Relaxed structures: R-3m Sr2NBr(0001) on I-42d CuInS2(101)

8 cells of Sr2NBr(0001) on 3 of CuInS2(101), with [1-100] along [11-1]; the film is strained by −0.2% and −4.0% in the plane and +1.4% along its normal. The learned potential PET-MAD placed the film on the substrate, for up to three pairs of terminations. DFT then relaxed up to 6 Å on each side of the interface, with the rest of the substrate held and the rest of the film rigid, and the same atoms of each slab alone.

The interface (24 Br, 30 Cu, 30 In, 24 N, 60 S and 48 Sr atoms), relaxed in r2SCAN+rVV10:
216
Lattice="-2.7485 6.1944 0 -13.7427 -6.1944 0 0 0 60.48" pbc="T T F"
S -12.278 -4.136 6.979
S -9.529 2.058 6.979
S -4.032 2.058 6.979
Cu -13.749 -5.532 7.616
Cu -11 0.662 7.616
Cu -5.503 0.662 7.616
Cu -13.433 -2.775 8.267
Cu -7.936 -2.775 8.267
Cu -5.187 3.42 8.267
S -12.501 -0.626 8.446
S -7.004 -0.626 8.446
S -1.507 -0.626 8.446
In -11.098 -4.754 9.027
In -8.35 1.441 9.027
In -2.853 1.441 9.027
S -15.016 -2.957 9.81
S -9.519 -2.957 9.81
S -6.77 3.237 9.81
In -10.993 -1.04 10.395
In -5.496 -1.04 10.395
In -2.747 5.154 10.395
S -12.349 -5.336 11.134
S -9.6 0.859 11.134
S -4.103 0.859 11.134
Cu -13.73 -3.565 11.617
Cu -8.233 -3.566 11.617
Cu -5.484 2.629 11.617
S -12.528 -1.709 12.229
S -7.031 -1.709 12.229
S -4.282 4.486 12.229
Cu -13.743 0.145 12.844
Cu -8.246 0.145 12.844
Cu -2.749 0.145 12.844
S -9.62 -4.267 13.317
S -6.871 1.927 13.317
S -1.374 1.927 13.317
In -10.994 -2.343 14.076
In -5.497 -2.343 14.076
In -2.749 3.852 14.076
S -14.957 -0.489 14.692
S -9.46 -0.489 14.692
S -3.963 -0.489 14.692
In -13.743 -4.83 15.307
In -10.994 1.364 15.307
In -5.497 1.364 15.307
S -12.368 -2.906 16.066
S -6.871 -2.906 16.066
S -4.123 3.289 16.066
Cu -13.743 -1.123 16.539
Cu -8.246 -1.123 16.539
Cu -2.748 -1.123 16.539
S -12.528 0.73 17.155
S -7.031 0.73 17.155
S -1.534 0.73 17.155
Cu -10.994 -3.611 17.771
Cu -8.246 2.584 17.771
Cu -2.749 2.584 17.771
S -15.117 -1.828 18.243
S -9.62 -1.828 18.243
S -4.123 -1.828 18.243
In -13.743 -6.098 19.002
In -10.994 0.097 19.002
In -5.497 0.096 19.002
S -12.209 -4.244 19.618
S -9.46 1.95 19.618
S -3.963 1.95 19.618
In -13.743 -2.391 20.234
In -8.246 -2.391 20.234
In -5.497 3.803 20.234
S -12.368 -0.467 20.993
S -6.871 -0.467 20.993
S -1.374 -0.467 20.993
Cu -10.994 -4.878 21.465
Cu -8.246 1.316 21.465
Cu -2.749 1.316 21.465
S -9.78 -3.025 22.081
S -7.031 3.17 22.081
S -1.534 3.17 22.081
Cu -10.994 -1.171 22.697
Cu -5.497 -1.171 22.697
Cu -2.749 5.023 22.697
S -15.117 0.611 23.17
S -9.62 0.611 23.17
S -4.123 0.611 23.17
In -13.743 -3.659 23.928
In -8.246 -3.659 23.928
In -5.497 2.536 23.928
S -12.209 -1.805 24.544
S -6.712 -1.805 24.544
S -3.963 4.389 24.544
In -13.743 0.048 25.16
In -8.246 0.048 25.16
In -2.749 0.048 25.16
S -9.637 -4.225 25.9
S -6.884 1.986 25.929
S -1.391 2.005 25.876
Cu -10.969 -2.413 26.361
Cu -5.5 -2.416 26.403
Cu -2.78 3.774 26.421
S -9.764 -0.589 27.026
S -4.292 -0.572 27.007
S -15.19 -0.649 27.074
Cu -13.617 -4.919 27.426
Cu -11.063 1.2 27.606
Cu -5.514 1.275 27.656
S -7.074 -3.084 27.959
S -12.318 -3.137 28.06
S -4.212 3.139 28.109
In -13.674 -1.231 28.995
In -8.315 -1.147 28.984
In -2.795 -1.086 28.966
S -1.194 0.723 29.174
S -12.06 0.546 29.544
S -6.705 0.606 29.519
In -8.042 2.618 29.523
In -10.705 -3.673 29.821
In -2.582 2.577 29.854
S -4.346 -1.752 30.772
S -14.759 -2.173 31.04
S -9.625 -1.83 31.055
Br -12.119 -4.887 31.736
Br -4.39 1.798 31.72
Br -9.515 2.014 31.702
Br -1.424 -0.641 32.047
Sr -7.286 -1.887 33.815
Sr -6.91 2.052 33.789
Sr -10.673 -3.371 33.92
Sr -13.866 -1.03 33.879
Sr -3.775 -0.325 33.871
Sr -14.147 -4.909 34.01
Sr -10.362 0.392 33.963
Sr -3.45 3.563 34.034
N -6.042 -0.059 35.112
N -12.522 0.756 35.212
N -12.835 -3.062 35.268
N -9.401 -1.594 35.255
N -9.098 2.265 35.26
N -5.677 3.773 35.283
N -15.904 -0.792 35.364
N -2.548 1.49 35.377
Sr -11.927 -5.182 36.626
Sr -8.491 -3.647 36.599
Sr -5.092 -2.13 36.553
Sr -11.611 -1.322 36.612
Sr -1.654 -0.573 36.65
Sr -8.136 0.222 36.559
Sr -4.766 1.721 36.588
Sr -15.022 -2.863 36.669
Br -14.143 -4.909 38.947
Br -10.707 -3.36 38.947
Br -7.271 -1.812 38.947
Br -13.799 -1.037 38.947
Br -3.836 -0.263 38.947
Br -10.364 0.511 38.947
Br -6.928 2.06 38.947
Br -3.492 3.608 38.947
Sr -12.883 -3.1 41.291
Sr -9.447 -1.551 41.291
Sr -15.975 -0.777 41.291
Sr -6.012 -0.003 41.291
Sr -12.54 0.772 41.291
Sr -2.576 1.546 41.291
Sr -9.104 2.32 41.291
Sr -5.668 3.869 41.291
N -11.965 -5.167 42.64
N -8.529 -3.618 42.64
N -15.057 -2.844 42.64
N -5.093 -2.07 42.64
N -11.621 -1.295 42.64
N -1.658 -0.521 42.64
N -8.186 0.253 42.64
N -4.75 1.802 42.64
Sr -14.14 -4.911 43.99
Sr -10.704 -3.363 43.99
Sr -7.268 -1.814 43.99
Sr -13.796 -1.04 43.99
Sr -3.833 -0.266 43.99
Sr -10.36 0.509 43.99
Sr -6.925 2.057 43.99
Sr -3.489 3.606 43.99
Br -12.883 -3.102 46.334
Br -9.447 -1.554 46.334
Br -15.975 -0.779 46.334
Br -6.012 -0.005 46.334
Br -12.539 0.769 46.334
Br -2.576 1.543 46.334
Br -9.104 2.318 46.334
Br -5.668 3.866 46.334
Sr -11.978 -5.152 48.667
Sr -8.542 -3.603 48.667
Sr -15.082 -2.802 48.687
Sr -5.107 -2.055 48.667
Sr -11.646 -1.254 48.687
Sr -1.671 -0.506 48.667
Sr -8.21 0.295 48.687
Sr -4.774 1.844 48.687
N -14.17 -4.867 49.978
N -10.734 -3.318 49.978
N -7.298 -1.77 49.978
N -13.81 -1.031 50.036
N -3.863 -0.221 49.978
N -10.374 0.518 50.036
N -6.939 2.067 50.036
N -3.503 3.615 50.036
Sr -12.876 -3.124 51.342
Sr -9.44 -1.575 51.342
Sr -6.005 -0.027 51.342
Sr -2.569 1.522 51.342
Sr -16.013 -0.704 51.413
Sr -12.577 0.844 51.413
Sr -9.142 2.393 51.413
Sr -5.706 3.941 51.413
Br -12.028 -5.064 53.543
Br -8.592 -3.516 53.543
Br -5.156 -1.967 53.543
Br -1.721 -0.418 53.543

The strained slab of R-3m Sr2NBr(0001) alone (24 Br, 24 N and 48 Sr atoms), relaxed in r2SCAN+rVV10:
96
Lattice="-2.7485 6.1944 0 -13.7427 -6.1944 0 0 0 35.84" pbc="T T F"
Br -11.589 -5.179 7.008
Br -1.544 -0.598 7.018
Br -4.895 1.605 7.029
Br -9.283 2.325 7.017
Sr -14.052 -5.023 9.139
Sr -3.765 -0.266 9.134
Sr -3.545 3.528 9.117
Sr -13.786 -1.023 9.24
Sr -6.931 2.014 9.198
Sr -10.665 -3.422 9.262
Sr -7.2 -1.868 9.271
Sr -10.321 0.559 9.287
N -12.815 -3.113 10.527
N -9.408 -1.547 10.494
N -2.511 1.479 10.54
N -15.902 -0.822 10.557
N -6.001 -0.062 10.567
N -12.506 0.747 10.601
N -5.642 3.789 10.551
N -9.115 2.283 10.703
Sr -11.956 -5.212 11.933
Sr -15.036 -2.914 11.852
Sr -5.032 -2.101 11.921
Sr -11.59 -1.324 11.908
Sr -1.621 -0.587 11.867
Sr -8.134 0.23 11.939
Sr -4.705 1.742 11.877
Sr -8.5 -3.639 11.975
Br -14.126 -4.916 14.247
Br -10.691 -3.368 14.247
Br -7.255 -1.819 14.247
Br -13.783 -1.045 14.247
Br -3.819 -0.271 14.247
Br -10.347 0.504 14.247
Br -6.912 2.052 14.247
Br -3.476 3.601 14.247
Sr -12.867 -3.107 16.591
Sr -9.431 -1.559 16.591
Sr -15.959 -0.784 16.591
Sr -5.995 -0.01 16.591
Sr -12.523 0.764 16.591
Sr -2.56 1.538 16.591
Sr -9.088 2.313 16.591
Sr -5.652 3.861 16.591
N -11.948 -5.174 17.94
N -8.513 -3.626 17.94
N -15.041 -2.851 17.94
N -5.077 -2.077 17.94
N -11.605 -1.303 17.94
N -1.641 -0.528 17.94
N -8.169 0.246 17.94
N -4.734 1.794 17.94
Sr -14.123 -4.919 19.29
Sr -10.688 -3.37 19.29
Sr -7.252 -1.822 19.29
Sr -13.78 -1.047 19.29
Sr -3.816 -0.273 19.29
Sr -10.344 0.501 19.29
Sr -6.908 2.05 19.29
Sr -3.473 3.598 19.29
Br -12.867 -3.11 21.634
Br -9.431 -1.561 21.634
Br -15.959 -0.787 21.634
Br -5.995 -0.013 21.634
Br -12.523 0.762 21.634
Br -2.56 1.536 21.634
Br -9.087 2.31 21.634
Br -5.652 3.859 21.634
Sr -11.962 -5.159 23.966
Sr -8.526 -3.611 23.966
Sr -15.065 -2.81 23.987
Sr -5.09 -2.062 23.966
Sr -11.63 -1.261 23.987
Sr -1.655 -0.513 23.966
Sr -8.194 0.287 23.987
Sr -4.758 1.836 23.987
N -14.153 -4.874 25.278
N -10.718 -3.326 25.278
N -7.282 -1.777 25.278
N -13.794 -1.038 25.336
N -3.846 -0.228 25.278
N -10.358 0.51 25.336
N -6.923 2.059 25.336
N -3.487 3.608 25.336
Sr -12.86 -3.131 26.642
Sr -9.424 -1.583 26.642
Sr -5.988 -0.034 26.642
Sr -2.553 1.515 26.642
Sr -15.997 -0.712 26.713
Sr -12.561 0.837 26.713
Sr -9.125 2.385 26.713
Sr -5.69 3.934 26.713
Br -12.011 -5.072 28.843
Br -8.576 -3.523 28.843
Br -5.14 -1.975 28.843
Br -1.704 -0.426 28.843

The interface (24 Br, 30 Cu, 30 In, 24 N, 60 S and 48 Sr atoms), relaxed in r2SCAN+rVV10:
216
Lattice="-2.7485 6.1944 0 -13.7427 -6.1944 0 0 0 60.48" pbc="T T F"
S -12.39 -0.529 7.015
S -6.893 -0.529 7.015
S -1.396 -0.528 7.015
S -14.881 -2.906 8.216
S -9.383 -2.906 8.216
S -6.635 3.288 8.216
In -13.353 1.217 8.3
In -7.856 1.217 8.3
In -2.358 1.217 8.3
In -10.977 -1.175 8.881
In -5.48 -1.175 8.881
In -2.731 5.019 8.881
S -12.477 -5.368 9.798
S -9.729 0.827 9.798
S -4.232 0.827 9.798
Cu -13.845 -3.522 10.156
Cu -8.348 -3.522 10.156
Cu -5.6 2.672 10.156
S -12.506 -1.733 10.8
S -7.009 -1.733 10.8
S -4.26 4.461 10.8
Cu -13.725 0.115 11.402
Cu -8.227 0.115 11.402
Cu -2.73 0.115 11.402
S -9.634 -4.272 11.911
S -6.885 1.922 11.911
S -1.388 1.922 11.911
In -10.994 -2.343 12.659
In -5.497 -2.343 12.659
In -2.749 3.852 12.659
S -14.957 -0.489 13.275
S -9.46 -0.489 13.275
S -3.963 -0.489 13.275
In -13.743 -4.83 13.891
In -10.994 1.364 13.891
In -5.497 1.364 13.891
S -12.368 -2.906 14.65
S -6.871 -2.906 14.65
S -4.123 3.289 14.65
Cu -13.743 -1.123 15.123
Cu -8.246 -1.123 15.123
Cu -2.748 -1.123 15.123
S -12.528 0.73 15.738
S -7.031 0.73 15.738
S -1.534 0.73 15.738
Cu -10.994 -3.611 16.354
Cu -8.246 2.584 16.354
Cu -2.749 2.584 16.354
S -15.117 -1.828 16.827
S -9.62 -1.828 16.827
S -4.123 -1.828 16.827
In -13.743 -6.098 17.586
In -10.994 0.097 17.586
In -5.497 0.096 17.586
S -12.209 -4.244 18.201
S -9.46 1.95 18.201
S -3.963 1.95 18.201
In -13.743 -2.391 18.817
In -8.246 -2.391 18.817
In -5.497 3.803 18.817
S -12.368 -0.467 19.576
S -6.871 -0.467 19.576
S -1.374 -0.467 19.576
Cu -10.994 -4.878 20.049
Cu -8.246 1.316 20.049
Cu -2.749 1.316 20.049
S -9.78 -3.025 20.665
S -7.031 3.17 20.665
S -1.534 3.17 20.665
Cu -10.994 -1.171 21.28
Cu -5.497 -1.171 21.28
Cu -2.749 5.023 21.28
S -15.117 0.611 21.753
S -9.62 0.611 21.753
S -4.123 0.611 21.753
In -13.743 -3.659 22.512
In -8.246 -3.659 22.512
In -5.497 2.536 22.512
S -12.209 -1.805 23.128
S -6.712 -1.805 23.128
S -3.963 4.389 23.128
In -13.743 0.048 23.744
In -8.246 0.048 23.744
In -2.749 0.048 23.744
S -9.62 -4.222 24.502
S -6.871 1.973 24.502
S -1.374 1.973 24.502
Cu -10.994 -2.439 24.975
Cu -5.497 -2.439 24.975
Cu -2.749 3.755 24.975
S -15.277 -0.586 25.591
S -9.78 -0.586 25.591
S -4.282 -0.586 25.591
Cu -13.77 -4.934 26.238
Cu -11.005 1.273 26.206
Cu -5.477 1.287 26.19
S -12.302 -3.215 26.68
S -9.599 3.02 26.7
S -4.075 3.015 26.72
In -13.58 -1.193 27.286
In -8.226 -1.256 27.387
In -5.473 4.931 27.417
S -6.815 0.695 27.97
S -1.211 0.606 28.104
S -12.178 0.713 28.106
In -11.136 -3.757 28.848
In -8.413 2.399 28.831
In -2.805 2.421 28.823
S -15.005 -1.816 29.177
S -4.321 -1.731 29.302
S -9.698 -1.705 29.355
Cu -5.362 0.247 29.593
Cu -16.159 0.124 29.692
Cu -10.748 0.36 29.842
Cu -13.507 -3.05 30.316
Cu -8.221 -2.85 30.401
Cu -5.473 3.526 30.408
S -4.255 1.798 30.735
S -12.153 -4.672 30.931
S -9.568 1.882 31.048
Br -1.733 -0.601 31.641
Br -6.859 -0.37 31.612
Br -12.128 -1.005 31.657
Br -1.574 3.223 32.072
Sr -4.216 -0.315 33.736
Sr -11.159 -3.383 33.813
Sr -7.34 1.921 33.793
Sr -7.64 -1.943 33.945
Sr -10.72 0.456 33.867
Sr -3.877 3.529 33.867
Sr -14.168 -1.064 33.963
Sr -0.756 1.164 33.964
N -6.104 3.768 35.093
N -9.828 -1.609 35.171
N -6.402 -0.097 35.243
N -12.886 0.768 35.224
N -2.979 1.406 35.235
N -9.449 2.229 35.22
N -13.207 -3.161 35.29
N -2.606 5.325 35.331
Sr -5.439 -2.146 36.531
Sr -5.142 1.693 36.524
Sr -12.327 -5.222 36.614
Sr -8.914 -3.687 36.563
Sr -11.976 -1.357 36.578
Sr -2.074 -0.631 36.558
Sr -8.552 0.184 36.571
Sr -1.702 3.255 36.587
Br -11.104 -3.402 38.906
Br -7.668 -1.853 38.906
Br -14.196 -1.079 38.906
Br -4.233 -0.305 38.906
Br -10.761 0.47 38.906
Br -0.797 1.244 38.906
Br -7.325 2.018 38.906
Br -3.889 3.567 38.906
Sr -13.28 -3.142 41.25
Sr -9.845 -1.593 41.25
Sr -6.409 -0.044 41.25
Sr -12.937 0.73 41.25
Sr -2.973 1.504 41.25
Sr -9.501 2.279 41.25
Sr -6.065 3.827 41.25
Sr -2.63 5.376 41.25
N -12.362 -5.208 42.598
N -8.926 -3.66 42.598
N -5.49 -2.111 42.598
N -12.018 -1.337 42.598
N -2.055 -0.563 42.598
N -8.583 0.212 42.598
N -5.147 1.76 42.598
N -1.711 3.309 42.598
Sr -11.101 -3.404 43.949
Sr -7.665 -1.856 43.949
Sr -14.193 -1.082 43.949
Sr -4.23 -0.307 43.949
Sr -10.758 0.467 43.949
Sr -0.794 1.241 43.949
Sr -7.322 2.016 43.949
Sr -3.886 3.564 43.949
Br -13.28 -3.144 46.293
Br -9.844 -1.595 46.293
Br -6.409 -0.047 46.293
Br -12.937 0.728 46.293
Br -2.973 1.502 46.293
Br -9.501 2.276 46.293
Br -6.065 3.825 46.293
Br -2.63 5.373 46.293
Sr -12.387 -5.167 48.645
Sr -8.951 -3.618 48.645
Sr -5.515 -2.07 48.645
Sr -12.032 -1.322 48.625
Sr -2.079 -0.521 48.645
Sr -8.596 0.227 48.625
Sr -5.16 1.775 48.625
Sr -1.725 3.324 48.625
N -14.223 -1.037 49.936
N -10.788 0.512 49.936
N -7.352 2.06 49.936
N -3.916 3.609 49.936
N -11.115 -3.395 49.995
N -7.679 -1.847 49.995
N -4.244 -0.298 49.995
N -0.808 1.25 49.995
Sr -12.93 0.706 51.301
Sr -9.494 2.255 51.301
Sr -6.058 3.803 51.301
Sr -2.623 5.352 51.301
Sr -13.318 -3.069 51.371
Sr -9.882 -1.52 51.371
Sr -6.447 0.028 51.371
Sr -3.011 1.577 51.371
Br -12.081 -1.234 53.501
Br -8.646 0.314 53.501
Br -5.21 1.863 53.501
Br -1.774 3.411 53.501
